Relaxed structures from a DFT study of N on O's site in amorphous Ga-Zn oxide (Ga:Zn = 1:2)

They can include metastable forms and reference structures, such as a clean host or a free molecule. Learned potentials proposed many of the starting structures, and made any amorphous part.

A periodic cell (Ga24NO83Zn48, charge +1), relaxed in r2SCAN:
156
Lattice="12.5613 0 0 0 12.5613 0 0 0 12.5613" pbc="T T T"
O 4.701 2.616 0.078
Zn 0.401 3.997 0.062
Ga 7.008 10.978 0.2
O 5.422 11.888 0.257
O 2.45 12.094 0.412
Zn 6.401 3.55 0.477
O 3.237 9.304 0.493
O 11.062 10.88 0.527
O 6.7 9.197 0.572
O 7.522 1.783 0.678
Zn 0.564 11.167 0.835
O 0.786 7.578 0.922
Ga 8.867 6.382 0.984
O 10.425 7.361 1.066
O 9.073 4.516 1.248
Zn 4.953 9.021 1.29
Zn 3.289 2.59 1.405
O 8.217 11.609 1.394
Zn 4.006 11.943 1.598
Zn 10.782 3.778 1.696
O 12.334 5.022 1.736
Zn 2.357 8.252 1.801
Ga 11.984 6.851 1.93
Ga 9.945 11.372 1.923
O 6.321 4.469 2.129
O 4.446 7.319 2.086
Zn 6.02 6.347 2.184
Ga 7.932 0.896 2.258
N 0.441 0.552 2.43
O 9.882 0.641 2.411
O 7.89 6.769 2.49
O 4.518 10.381 2.706
O 0.538 11.602 2.731
O 3.641 0.956 2.759
Ga 8.033 4.287 2.805
O 2.162 3.092 2.994
O 6.517 0.09 3.156
Ga 11.415 1.193 3.295
Ga 1.903 1.236 3.427
O 7.921 2.503 3.381
Zn 0.501 4.2 3.355
O 10.324 10.396 3.416
O 11.41 3.045 3.46
O 12.128 7.439 3.638
Ga 5.95 11.023 3.733
O 2.252 8.304 3.772
Zn 3.892 7.193 3.926
Zn 4.984 0.894 4.153
O 9.121 4.928 4.165
O 7.036 9.658 4.204
Zn 3.095 4.139 4.331
Zn 8.61 6.785 4.326
Zn 11.979 11.101 4.274
O 4.458 5.442 4.437
Zn 3.358 10.039 4.359
O 1.464 5.281 4.581
Zn 8.865 10.238 4.646
Ga 1.018 7.057 4.818
O 11.364 0.323 4.943
Zn 10.296 3.667 5.032
O 4.652 11.573 4.988
Zn 11.255 8.461 5.096
O 1.697 0.988 5.233
Ga 7.499 2.589 5.191
O 6.817 6.799 5.177
O 4.553 8.549 5.293
O 9.336 8.379 5.377
O 5.986 1.649 5.535
Ga 6.374 8.537 5.48
O 12.379 9.942 5.717
Ga 5.704 5.467 5.753
O 9.137 2.333 5.928
O 8.4 11.609 5.881
Zn 9.647 0.447 6.012
O 3.372 3.436 6.184
O 6.842 4.1 6.165
O 12.116 7.045 6.214
O 2.185 7.216 6.38
O 2.711 10.251 6.442
Zn 12.512 0.744 6.524
Ga 2.519 1.854 6.626
O 11.241 4.124 6.704
Zn 2.828 5.32 6.833
Ga 3.406 8.518 6.763
Zn 5.134 2.58 6.92
Zn 4.26 11.613 6.871
Ga 10.964 5.896 7.113
O 9.139 6.261 7.127
Ga 0.941 10.319 7.122
Ga 8.776 8.086 7.155
O 7.023 8.708 7.207
O 3.842 0.884 7.443
O 4.742 5.715 7.364
Zn 7.333 11.406 7.413
O 10.791 0.968 7.568
Zn 7.955 4.821 7.636
O 1.056 2.018 7.715
O 0.462 11.896 7.935
Zn 10.129 2.75 7.963
Zn 0.284 3.767 7.995
Zn 0.693 7.182 7.974
O 1.494 5.25 8.212
O 4.207 8.361 8.341
O 5.636 11.494 8.262
O 1.018 9.083 8.527
Zn 5.982 7.644 8.62
Zn 10.81 12.029 8.635
O 5.427 3.061 8.717
O 9.501 8.78 8.657
O 8.565 3.455 8.779
O 11.577 6.412 8.777
O 8.75 11.622 8.762
Ga 5.08 4.835 8.993
Zn 1.304 0.672 9.213
O 6.745 5.761 9.25
Zn 4.641 0.747 9.277
O 11.53 3.338 9.369
Zn 7.102 2.675 9.674
Zn 2.918 8.853 9.677
Zn 10.298 7.504 9.915
Ga 9.032 10.128 9.91
Zn 5.622 10.411 9.907
Zn 2.111 5.536 10.046
Zn 0.002 9.743 10.1
O 10.873 10.798 10.085
O 2.95 1.233 10.238
O 6.328 8.621 10.21
Zn 8.11 0.19 10.277
O 6.332 1.02 10.314
O 3.812 4.708 10.293
Zn 11.332 5.024 10.251
O 3.691 10.52 10.306
O 2.108 7.412 10.572
Ga 7.924 5.362 10.724
O 9.657 5.838 10.703
Zn 11.397 2.104 10.784
O 0.107 0.634 10.871
O 7.49 10.992 10.963
O 9.696 0.979 11.109
Zn 3.473 2.979 11.072
O 11.773 8.193 11.079
O 0.454 5.403 11.28
O 9.085 8.858 11.332
O 7.492 3.707 11.389
Zn 11.077 12.122 11.53
Ga 0.677 7.255 11.677
Ga 7.331 8.295 11.665
O 0.944 10.375 11.659
Zn 1.729 0.986 11.932
Ga 2.775 10.598 11.866
Zn 5.861 1.074 12.222
Zn 9.068 2.569 12.235
O 7.523 6.526 12.21
O 1.942 2.852 12.505
O 11.091 3.076 12.464
Zn 10.67 8.983 12.503

A periodic cell (Ga24NO83Zn48, charge +1), relaxed in HSE06:
156
Lattice="12.5613 0 0 0 12.5613 0 0 0 12.5613" pbc="T T T"
O 4.708 2.622 0.087
Zn 0.405 4.004 0.062
Ga 7.01 10.982 0.205
O 5.435 11.9 0.272
O 2.445 12.089 0.403
Zn 6.404 3.551 0.481
O 3.233 9.318 0.514
O 11.06 10.884 0.528
O 6.692 9.206 0.566
O 7.528 1.788 0.686
Zn 0.563 11.163 0.834
O 0.791 7.561 0.919
Ga 8.867 6.402 1.006
O 10.433 7.362 1.071
O 9.078 4.545 1.268
Zn 4.95 9.025 1.298
Zn 3.289 2.587 1.412
O 8.227 11.615 1.386
Zn 4.001 11.938 1.594
Zn 10.785 3.794 1.688
O 12.338 5.026 1.734
Zn 2.376 8.208 1.79
Ga 11.99 6.853 1.932
Ga 9.948 11.378 1.924
O 6.34 4.487 2.125
O 4.447 7.315 2.084
Zn 6.037 6.361 2.173
Ga 7.934 0.891 2.258
O 9.884 0.641 2.414
N 0.445 0.544 2.451
O 7.889 6.833 2.486
O 4.522 10.386 2.715
O 0.519 11.624 2.722
O 3.639 0.956 2.756
Ga 8.037 4.269 2.805
O 2.164 3.085 3.003
O 6.535 0.073 3.165
Ga 11.418 1.198 3.289
Zn 0.504 4.191 3.344
Ga 1.907 1.235 3.431
O 7.908 2.498 3.382
O 10.316 10.406 3.416
O 11.405 3.046 3.454
O 12.134 7.439 3.636
Ga 5.95 11.017 3.741
O 2.257 8.285 3.77
Zn 3.899 7.185 3.928
Zn 4.995 0.877 4.145
O 9.101 4.929 4.162
O 7.029 9.659 4.227
Zn 3.081 4.144 4.343
Zn 8.592 6.788 4.32
Zn 11.97 11.106 4.271
O 4.455 5.436 4.446
Zn 3.367 10.027 4.362
O 1.456 5.281 4.569
Zn 8.862 10.23 4.654
Ga 1.023 7.051 4.809
O 11.371 0.332 4.934
Zn 10.288 3.67 5.025
O 4.659 11.568 4.992
Zn 11.262 8.457 5.099
O 1.709 0.989 5.234
Ga 7.492 2.595 5.192
O 6.803 6.797 5.174
O 4.553 8.544 5.3
O 9.341 8.375 5.385
O 5.973 1.673 5.522
Ga 6.37 8.529 5.489
O 12.382 9.946 5.715
Ga 5.7 5.464 5.755
O 9.13 2.334 5.91
O 8.413 11.609 5.888
Zn 9.653 0.457 5.991
O 3.357 3.436 6.19
O 6.839 4.104 6.165
O 12.114 7.034 6.204
O 2.183 7.212 6.372
O 2.713 10.242 6.444
Zn 12.513 0.737 6.527
Ga 2.515 1.853 6.627
O 11.236 4.13 6.699
Zn 2.832 5.324 6.848
Ga 3.4 8.512 6.759
Zn 5.121 2.598 6.91
Zn 4.261 11.622 6.873
Ga 10.961 5.896 7.109
O 9.141 6.261 7.131
Ga 0.945 10.315 7.118
Ga 8.777 8.079 7.156
O 7.024 8.681 7.207
O 3.841 0.892 7.441
O 4.746 5.696 7.368
Zn 7.343 11.413 7.416
O 10.788 0.958 7.56
Zn 7.959 4.817 7.641
O 1.055 2.019 7.71
O 0.47 11.89 7.927
Zn 10.136 2.744 7.958
Zn 0.28 3.767 7.993
Zn 0.686 7.18 7.957
O 1.492 5.251 8.218
O 4.196 8.334 8.334
O 5.641 11.487 8.256
O 1.017 9.081 8.519
Zn 5.981 7.646 8.63
Zn 10.793 12.013 8.618
O 5.422 3.058 8.716
O 9.491 8.777 8.656
O 8.559 3.43 8.755
O 11.576 6.413 8.765
O 8.749 11.61 8.772
Ga 5.08 4.829 8.999
Zn 1.297 0.68 9.21
Zn 4.643 0.791 9.272
O 6.737 5.751 9.267
O 11.53 3.336 9.369
Zn 7.096 2.695 9.681
Zn 2.923 8.841 9.672
Zn 10.3 7.503 9.908
Ga 9.036 10.122 9.913
Zn 5.616 10.414 9.905
Zn 2.115 5.549 10.048
Zn 0.002 9.736 10.1
O 10.873 10.793 10.079
O 2.949 1.25 10.236
Zn 11.33 5.027 10.239
O 6.328 8.624 10.216
Zn 8.108 0.176 10.282
O 6.341 1.028 10.315
O 3.811 4.71 10.291
O 3.689 10.502 10.321
O 2.109 7.415 10.59
Ga 7.919 5.375 10.739
O 9.646 5.836 10.668
Zn 11.396 2.103 10.787
O 0.107 0.636 10.87
O 7.495 10.985 10.973
O 9.698 0.976 11.103
Zn 3.471 2.991 11.094
O 11.773 8.187 11.078
O 0.449 5.403 11.277
O 9.082 8.861 11.332
O 7.502 3.717 11.394
Zn 11.076 12.117 11.521
Ga 0.672 7.249 11.677
Ga 7.332 8.308 11.667
O 0.944 10.366 11.659
Zn 1.737 0.988 11.921
Ga 2.767 10.587 11.87
Zn 5.866 1.08 12.221
Zn 9.069 2.554 12.226
O 7.538 6.543 12.216
O 1.945 2.852 12.514
O 11.087 3.078 12.465
Zn 10.669 8.98 12.499

A periodic cell (Ga24NO83Zn48, net moment 1 μB), relaxed in r2SCAN:
156
Lattice="12.5613 0 0 0 12.5613 0 0 0 12.5613" pbc="T T T"
Zn 0.418 3.982 0.045
Zn 10.787 8.982 0.004
O 4.727 2.662 0.074
Ga 6.97 10.98 0.239
O 5.427 11.958 0.279
O 2.346 12.1 0.395
Zn 6.401 3.604 0.501
O 6.524 9.218 0.535
O 2.949 9.372 0.609
O 7.522 1.803 0.682
O 11.392 10.852 0.692
Ga 8.925 6.334 0.919
O 10.457 7.318 1.03
O 0.656 7.719 0.953
O 9.11 4.459 1.212
Zn 4.718 8.964 1.214
O 8.308 11.59 1.315
Zn 3.324 2.647 1.396
Zn 0.757 11.587 1.495
Zn 3.982 11.925 1.55
Zn 10.822 3.713 1.699
O 12.365 4.992 1.752
Ga 10.04 11.396 1.864
Ga 11.973 6.805 1.951
O 4.596 7.252 2.004
Zn 1.796 8.844 2.07
Ga 7.946 0.869 2.232
O 6.387 4.493 2.164
Zn 6.189 6.411 2.175
O 9.899 0.647 2.406
N 0.405 0.687 2.483
O 8.04 6.759 2.476
O 3.646 0.967 2.694
O 4.446 10.368 2.666
Ga 8.094 4.255 2.805
O 2.201 3.125 2.982
O 6.543 0.014 3.113
O 1.277 10.644 3.124
Ga 11.359 1.199 3.388
Ga 1.949 1.287 3.431
O 7.954 2.468 3.368
Zn 0.491 4.168 3.381
O 10.423 10.456 3.39
O 11.384 3.046 3.515
O 12.081 7.336 3.68
Ga 5.876 10.957 3.697
Zn 3.913 7.258 3.761
O 2.189 8.124 3.833
Zn 5.027 0.881 4.083
O 9.152 4.899 4.182
O 7.073 9.688 4.18
Zn 3.024 10.315 4.22
Zn 12.184 10.988 4.196
Zn 3.107 4.186 4.334
Zn 8.687 6.773 4.335
O 4.441 5.498 4.423
Zn 8.929 10.253 4.596
O 1.402 5.153 4.705
Ga 1.026 6.954 4.839
O 4.599 11.617 4.919
O 11.446 0.233 4.959
Zn 10.302 3.663 5.106
Zn 11.296 8.427 5.138
O 1.74 0.992 5.207
Ga 7.526 2.562 5.174
O 6.889 6.799 5.181
O 4.6 8.54 5.2
O 9.37 8.395 5.379
Ga 6.402 8.536 5.431
O 5.994 1.646 5.489
Ga 5.717 5.489 5.696
O 12.29 9.95 5.802
O 9.152 2.272 5.923
O 8.479 11.546 5.923
Zn 9.697 0.4 6.053
O 6.854 4.102 6.107
O 3.417 3.432 6.173
O 12.132 6.994 6.245
O 2.714 10.236 6.326
O 2.217 7.157 6.395
Zn 12.541 0.682 6.567
Ga 2.551 1.858 6.606
Ga 3.439 8.502 6.625
O 11.228 4.103 6.777
Zn 2.868 5.296 6.848
Zn 4.293 11.598 6.815
Zn 5.175 2.6 6.884
O 9.158 6.296 7.133
Ga 0.985 10.304 7.077
Ga 10.967 5.88 7.165
Ga 8.805 8.126 7.165
O 7.06 8.782 7.163
O 4.786 5.727 7.333
O 3.864 0.869 7.418
Zn 7.351 11.271 7.408
O 10.818 0.964 7.613
Zn 7.947 4.852 7.572
O 1.084 2.02 7.685
Zn 0.749 7.101 7.944
O 0.634 11.895 7.902
Zn 10.156 2.747 8.082
Zn 0.305 3.744 8.051
O 4.217 8.416 8.245
O 5.638 11.464 8.239
O 1.54 5.212 8.253
O 1.086 9.004 8.415
Zn 5.985 7.711 8.578
O 5.485 3.088 8.677
O 9.478 8.743 8.739
O 8.576 3.546 8.761
O 11.599 6.391 8.82
O 8.714 11.565 8.807
Zn 10.662 12.141 8.802
Ga 5.13 4.859 8.96
Zn 1.407 0.658 9.161
Zn 4.695 0.758 9.221
O 6.771 5.819 9.211
O 11.588 3.312 9.45
Zn 2.936 8.875 9.603
Zn 7.161 2.684 9.672
Zn 12.485 9.562 9.84
Zn 5.654 10.437 9.942
Zn 10.297 7.46 9.961
Ga 9.036 10.118 9.998
Zn 2.146 5.58 10.082
O 10.888 10.8 10.111
O 3.025 1.273 10.21
O 6.448 8.649 10.16
Zn 8.08 0.184 10.301
O 6.31 1.054 10.297
O 3.864 4.753 10.267
Zn 11.373 5.002 10.308
O 3.759 10.448 10.411
O 2.138 7.461 10.593
Ga 7.915 5.401 10.689
O 0.206 0.692 10.808
O 9.479 1.341 10.833
Zn 11.32 1.972 10.82
O 9.677 5.81 10.788
Zn 3.553 3.028 11.045
O 7.452 11.011 10.999
O 11.784 8.188 11.066
O 0.944 10.443 11.216
O 0.498 5.453 11.33
O 7.414 3.779 11.376
O 9.105 8.924 11.472
Zn 12 11.639 11.533
Ga 0.724 7.311 11.725
Ga 7.328 8.329 11.705
Ga 2.639 10.567 11.841
Zn 1.836 1.054 11.853
Zn 5.893 1.121 12.207
Zn 9.015 2.672 12.193
O 7.533 6.548 12.207
O 1.998 2.887 12.485
O 11.18 3.026 12.491

A periodic cell (Ga24NO83Zn48, net moment 1 μB), relaxed in HSE06:
156
Lattice="12.5613 0 0 0 12.5613 0 0 0 12.5613" pbc="T T T"
Zn 0.423 3.988 0.042
Zn 10.784 8.98 -0.001
O 4.743 2.675 0.08
Ga 6.969 10.977 0.253
O 5.44 11.968 0.299
O 2.342 12.097 0.392
Zn 6.429 3.599 0.494
O 6.517 9.221 0.535
O 2.945 9.386 0.622
O 7.545 1.797 0.677
O 11.389 10.863 0.696
O 0.651 7.713 0.948
Ga 8.912 6.368 0.966
O 10.458 7.324 1.04
O 9.113 4.506 1.248
Zn 4.711 8.954 1.222
O 8.317 11.591 1.313
Zn 3.334 2.657 1.397
Zn 0.765 11.582 1.503
Zn 3.979 11.919 1.55
Zn 10.818 3.741 1.68
O 12.369 4.997 1.74
Ga 11.975 6.808 1.95
Ga 10.044 11.399 1.87
O 4.588 7.242 2.003
Zn 1.793 8.831 2.074
Ga 7.949 0.859 2.23
O 6.408 4.503 2.15
Zn 6.187 6.41 2.173
O 9.901 0.647 2.409
N 0.41 0.698 2.492
O 8.02 6.846 2.486
O 3.651 0.974 2.69
O 4.447 10.368 2.673
Ga 8.093 4.231 2.809
O 2.211 3.128 2.98
O 1.277 10.641 3.129
O 6.556 12.557 3.115
Ga 11.356 1.211 3.385
Ga 1.964 1.299 3.43
O 7.932 2.457 3.368
Zn 0.497 4.162 3.36
O 10.416 10.468 3.397
O 11.379 3.053 3.499
O 12.079 7.326 3.678
Ga 5.872 10.948 3.703
Zn 3.91 7.245 3.762
O 2.184 8.099 3.831
Zn 5.045 0.866 4.078
O 9.123 4.901 4.182
O 7.064 9.689 4.207
Zn 3.019 10.318 4.219
Zn 12.183 10.983 4.202
Zn 3.095 4.194 4.347
Zn 8.665 6.778 4.333
O 4.451 5.486 4.425
Zn 8.923 10.246 4.609
O 1.39 5.147 4.694
Ga 1.025 6.942 4.832
O 11.464 0.243 4.947
O 4.604 11.615 4.92
Zn 10.298 3.673 5.09
Zn 11.3 8.423 5.142
O 1.756 1.002 5.198
Ga 7.525 2.563 5.18
O 6.883 6.793 5.199
O 4.601 8.523 5.205
O 9.374 8.392 5.392
Ga 6.396 8.526 5.44
O 5.991 1.66 5.485
Ga 5.716 5.483 5.702
O 12.297 9.947 5.806
O 9.162 2.267 5.888
O 8.485 11.55 5.932
Zn 9.712 0.4 6.033
O 6.851 4.099 6.111
O 3.407 3.436 6.178
O 12.132 6.986 6.234
O 2.72 10.221 6.321
O 2.216 7.149 6.389
Zn 12.545 0.668 6.577
Ga 2.547 1.86 6.603
Ga 3.435 8.491 6.619
O 11.226 4.114 6.764
Zn 4.282 11.607 6.815
Zn 5.165 2.615 6.876
Zn 2.876 5.301 6.87
O 9.161 6.297 7.144
Ga 0.995 10.3 7.073
Ga 10.965 5.884 7.16
Ga 8.801 8.121 7.168
O 7.057 8.76 7.167
O 4.794 5.711 7.342
O 3.863 0.881 7.413
Zn 7.347 11.281 7.408
O 10.821 0.951 7.608
Zn 7.949 4.852 7.584
O 1.085 2.028 7.678
Zn 0.748 7.105 7.927
O 0.695 11.9 7.878
Zn 0.308 3.752 8.038
Zn 10.172 2.747 8.057
O 4.204 8.392 8.24
O 5.631 11.461 8.238
O 1.543 5.217 8.263
O 1.084 9.007 8.412
Zn 5.98 7.714 8.586
O 5.475 3.085 8.678
O 8.567 3.496 8.715
O 9.467 8.744 8.738
O 11.606 6.397 8.804
O 8.685 11.551 8.825
Zn 10.587 12.181 8.84
Ga 5.133 4.852 8.971
Zn 1.413 0.664 9.155
Zn 4.696 0.781 9.215
O 6.768 5.801 9.234
O 11.588 3.319 9.435
Zn 2.935 8.87 9.6
Zn 7.152 2.698 9.667
Zn 12.486 9.567 9.842
Zn 10.303 7.462 9.945
Zn 5.644 10.432 9.946
Ga 9.036 10.109 10.002
Zn 2.154 5.593 10.088
O 10.879 10.801 10.104
O 3.03 1.286 10.211
O 6.435 8.641 10.172
Zn 8.056 0.167 10.318
O 6.313 1.063 10.303
O 3.865 4.754 10.27
Zn 11.376 5.011 10.288
O 3.75 10.436 10.426
O 2.135 7.466 10.609
Ga 7.917 5.412 10.712
O 9.67 5.81 10.731
O 0.212 0.692 10.806
O 9.519 1.276 10.806
Zn 11.343 1.986 10.808
O 7.443 10.998 11.016
Zn 3.554 3.035 11.063
O 11.783 8.187 11.062
O 0.937 10.447 11.22
O 0.494 5.453 11.327
O 7.456 3.773 11.376
O 9.097 8.931 11.476
Zn 11.988 11.638 11.521
Ga 0.716 7.307 11.723
Ga 7.325 8.339 11.709
Zn 1.844 1.049 11.842
Ga 2.627 10.559 11.846
Zn 5.891 1.124 12.213
Zn 9.036 2.616 12.155
O 7.552 6.562 12.215
O 1.999 2.881 12.492
O 11.158 3.03 12.48

A periodic cell (Ga24NO83Zn48, charge -1), relaxed in r2SCAN:
156
Lattice="12.5613 0 0 0 12.5613 0 0 0 12.5613" pbc="T T T"
O 4.737 2.674 0.089
Zn 0.42 3.977 0.051
Ga 6.993 10.97 0.219
O 5.47 11.973 0.244
O 2.44 12.105 0.379
Zn 6.398 3.63 0.532
O 6.524 9.213 0.504
O 2.953 9.346 0.621
O 11.247 10.771 0.625
O 7.535 1.823 0.705
Ga 8.931 6.324 0.915
O 10.483 7.267 0.966
O 0.655 7.7 0.951
O 9.113 4.457 1.239
Zn 4.727 8.982 1.232
Zn 3.321 2.674 1.408
O 8.278 11.571 1.358
Zn 4.067 11.997 1.545
Zn 10.836 3.675 1.682
O 12.38 4.964 1.745
Zn 0.995 11.736 1.678
Ga 11.975 6.777 1.94
Ga 10.034 11.377 1.866
O 4.648 7.274 2.036
Zn 1.799 8.815 2.09
Ga 7.962 0.862 2.242
O 6.411 4.539 2.187
Zn 6.255 6.473 2.232
N 0.434 0.864 2.326
O 9.899 0.627 2.41
O 8.099 6.842 2.467
O 3.644 0.994 2.708
O 4.482 10.418 2.654
Ga 8.105 4.232 2.824
O 2.248 3.183 2.989
O 6.53 0.054 3.123
O 1.354 10.557 3.175
Ga 11.448 1.18 3.291
Ga 1.889 1.332 3.391
O 7.945 2.459 3.39
Zn 0.48 4.114 3.374
O 10.44 10.446 3.401
O 11.341 3.043 3.51
O 11.974 7.226 3.695
Ga 5.902 10.99 3.704
Zn 3.875 7.218 3.752
O 2.098 7.889 3.765
Zn 5.008 0.92 4.093
O 9.111 4.893 4.22
O 7.073 9.704 4.195
Zn 3.062 10.471 4.224
Zn 12.211 11.032 4.175
Zn 8.712 6.78 4.33
Zn 3.062 4.179 4.406
O 4.394 5.49 4.488
Zn 8.942 10.252 4.6
O 1.304 5.039 4.811
Ga 0.96 6.85 4.845
O 11.467 0.262 4.93
O 4.616 11.638 4.938
Zn 10.306 3.644 5.095
O 6.851 6.791 5.082
Zn 11.306 8.446 5.104
O 1.769 1.032 5.198
Ga 7.525 2.561 5.196
O 4.56 8.556 5.162
O 9.372 8.395 5.377
Ga 6.366 8.522 5.398
O 5.996 1.639 5.514
Ga 5.717 5.492 5.704
O 12.277 9.972 5.784
O 8.486 11.577 5.895
Zn 9.742 0.412 6
O 9.145 2.279 5.953
O 6.835 4.098 6.134
O 3.436 3.44 6.241
O 12.108 7.011 6.257
O 2.698 10.258 6.315
O 2.195 7.14 6.395
Zn 12.559 0.699 6.537
Ga 2.561 1.858 6.625
Ga 3.396 8.509 6.587
O 11.218 4.1 6.776
Zn 4.301 11.593 6.84
Zn 5.187 2.606 6.905
Zn 2.886 5.315 6.884
O 9.141 6.285 7.119
O 7.03 8.705 7.134
Ga 0.965 10.312 7.066
Ga 10.952 5.874 7.162
Ga 8.792 8.117 7.15
O 3.866 0.859 7.446
O 4.815 5.756 7.367
Zn 7.374 11.335 7.388
O 10.833 0.959 7.597
Zn 7.944 4.846 7.593
O 1.088 2.015 7.699
Zn 0.736 7.1 7.95
O 0.61 11.899 7.903
Zn 0.3 3.745 8.039
Zn 10.155 2.732 8.07
O 4.184 8.441 8.208
O 5.672 11.444 8.223
O 1.538 5.21 8.266
O 1.074 9.01 8.402
Zn 5.936 7.692 8.542
O 5.482 3.077 8.707
O 9.489 8.742 8.706
O 8.579 3.532 8.766
O 11.588 6.37 8.819
O 8.744 11.569 8.785
Zn 10.72 12.122 8.774
Ga 5.139 4.851 8.984
Zn 1.381 0.658 9.188
O 6.779 5.799 9.224
Zn 4.672 0.81 9.255
O 11.59 3.292 9.44
Zn 2.924 8.881 9.592
Zn 7.178 2.671 9.689
Zn 12.496 9.573 9.848
Zn 5.657 10.42 9.919
Zn 10.29 7.452 9.953
Ga 9.066 10.115 9.973
Zn 2.138 5.576 10.093
O 6.394 8.611 10.144
O 10.905 10.802 10.106
O 2.999 1.282 10.233
Zn 8.094 0.167 10.281
O 6.318 1.039 10.295
O 3.863 4.758 10.279
Zn 11.364 4.972 10.319
O 3.771 10.432 10.417
O 2.125 7.464 10.583
Ga 7.913 5.391 10.7
O 0.189 0.672 10.842
O 9.452 1.356 10.831
Zn 11.306 1.952 10.815
O 9.671 5.796 10.775
O 11.783 8.187 11.046
O 7.483 10.987 10.978
Zn 3.537 3.033 11.065
O 0.971 10.459 11.205
O 0.494 5.449 11.326
O 7.401 3.775 11.392
O 9.089 8.867 11.406
Zn 12.011 11.609 11.61
Ga 0.71 7.309 11.721
Ga 7.309 8.309 11.671
Zn 1.795 1.064 11.911
Ga 2.657 10.552 11.858
Zn 5.927 1.15 12.212
Zn 9.017 2.69 12.198
O 7.528 6.536 12.21
O 11.134 3.096 12.425
O 2.013 2.915 12.471
Zn 10.748 8.959 12.547

A periodic cell (Ga24NO83Zn48, charge -1), relaxed in HSE06:
156
Lattice="12.5613 0 0 0 12.5613 0 0 0 12.5613" pbc="T T T"
O 4.737 2.684 0.107
Zn 0.406 3.991 0.057
Ga 7 10.975 0.217
O 5.489 11.985 0.254
O 2.456 12.117 0.367
Zn 6.402 3.63 0.538
O 6.528 9.224 0.501
O 2.957 9.37 0.633
O 11.208 10.767 0.603
O 7.536 1.826 0.711
Ga 8.919 6.344 0.946
O 0.65 7.694 0.949
O 10.48 7.264 0.972
Zn 4.73 8.982 1.238
O 9.107 4.484 1.259
Zn 3.324 2.668 1.433
O 8.278 11.577 1.36
Zn 4.082 11.997 1.544
Zn 10.826 3.7 1.684
O 12.375 4.974 1.748
Zn 1.052 11.742 1.696
Ga 11.973 6.785 1.944
Ga 10.033 11.379 1.861
O 4.648 7.277 2.039
Zn 1.803 8.803 2.088
Ga 7.962 0.854 2.239
O 6.421 4.545 2.189
Zn 6.252 6.469 2.24
N 0.45 0.853 2.341
O 9.901 0.626 2.406
O 8.088 6.892 2.473
O 3.645 0.993 2.714
O 4.491 10.424 2.662
Ga 8.101 4.216 2.828
O 2.249 3.174 3.009
O 6.543 0.04 3.133
O 1.369 10.552 3.182
Ga 11.454 1.178 3.276
Ga 1.895 1.33 3.407
O 7.93 2.452 3.388
Zn 0.483 4.104 3.361
O 10.444 10.452 3.391
O 11.343 3.037 3.498
O 11.973 7.229 3.694
Ga 5.904 10.984 3.714
Zn 3.873 7.208 3.754
O 2.091 7.857 3.75
Zn 5.022 0.905 4.094
O 9.101 4.888 4.215
O 7.066 9.702 4.222
Zn 3.07 10.485 4.239
Zn 12.215 11.03 4.174
Zn 8.7 6.775 4.327
Zn 3.043 4.184 4.426
O 4.391 5.477 4.488
Zn 8.947 10.234 4.592
O 1.286 5.033 4.806
Ga 0.956 6.839 4.836
O 11.489 0.268 4.913
O 4.622 11.637 4.944
Zn 10.308 3.642 5.083
O 6.835 6.777 5.066
Zn 11.312 8.446 5.113
O 1.796 1.022 5.208
Ga 7.527 2.553 5.194
O 4.558 8.539 5.172
O 9.377 8.384 5.381
Ga 6.361 8.504 5.401
O 5.997 1.646 5.514
Ga 5.711 5.486 5.701
O 12.289 9.972 5.784
O 9.15 2.273 5.924
O 8.528 11.569 5.886
Zn 9.766 0.417 5.972
O 6.825 4.091 6.132
O 3.426 3.436 6.248
O 12.105 7 6.246
O 2.703 10.246 6.322
O 2.191 7.136 6.382
Zn 0.01 0.693 6.534
Ga 2.573 1.848 6.636
Ga 3.391 8.502 6.588
O 11.221 4.101 6.767
Zn 5.195 2.658 6.878
Zn 2.888 5.323 6.899
Zn 4.329 11.607 6.857
O 9.147 6.274 7.116
Ga 8.796 8.098 7.146
O 7.032 8.644 7.127
Ga 0.974 10.31 7.067
Ga 10.955 5.869 7.155
O 4.818 5.716 7.367
Zn 7.413 11.318 7.365
O 3.877 0.865 7.467
O 10.844 0.949 7.583
Zn 7.945 4.843 7.596
O 1.095 2.019 7.691
Zn 0.73 7.106 7.929
O 0.625 11.897 7.897
Zn 0.302 3.745 8.031
Zn 10.169 2.723 8.057
O 4.161 8.381 8.209
O 5.717 11.344 8.167
O 1.536 5.216 8.271
O 1.075 9.009 8.398
Zn 5.937 7.702 8.553
O 5.465 3.066 8.713
O 8.567 3.488 8.717
O 9.482 8.741 8.694
Zn 10.709 12.101 8.746
O 11.59 6.374 8.803
O 8.751 11.562 8.789
Ga 5.136 4.845 8.998
Zn 1.351 0.68 9.195
O 6.771 5.781 9.238
Zn 4.635 1.017 9.276
O 11.591 3.294 9.433
Zn 2.934 8.871 9.599
Zn 7.188 2.682 9.699
Zn 10.29 7.455 9.939
Zn 12.512 9.568 9.86
Zn 5.65 10.428 9.899
Ga 9.075 10.111 9.968
Zn 2.138 5.6 10.089
O 10.91 10.79 10.089
O 2.955 1.358 10.245
O 6.376 8.609 10.158
Zn 8.081 0.157 10.27
O 6.31 1.05 10.291
O 3.861 4.775 10.286
Zn 11.365 4.981 10.298
O 3.768 10.419 10.425
O 2.12 7.472 10.607
Ga 7.903 5.408 10.719
O 9.657 5.791 10.72
O 9.438 1.356 10.815
Zn 11.29 1.964 10.815
O 0.172 0.679 10.852
O 11.782 8.179 11.043
O 7.494 10.982 10.983
Zn 3.501 3.089 11.131
O 0.971 10.468 11.214
O 0.488 5.448 11.323
O 7.409 3.785 11.396
O 9.083 8.861 11.39
Zn 11.994 11.602 11.598
Ga 0.7 7.301 11.725
Ga 7.306 8.322 11.671
Zn 1.776 1.078 11.917
Ga 2.656 10.555 11.859
Zn 5.925 1.159 12.209
Zn 9.015 2.673 12.193
O 7.542 6.553 12.217
O 11.121 3.095 12.435
O 2.001 2.923 12.513
Zn 10.736 8.951 12.538
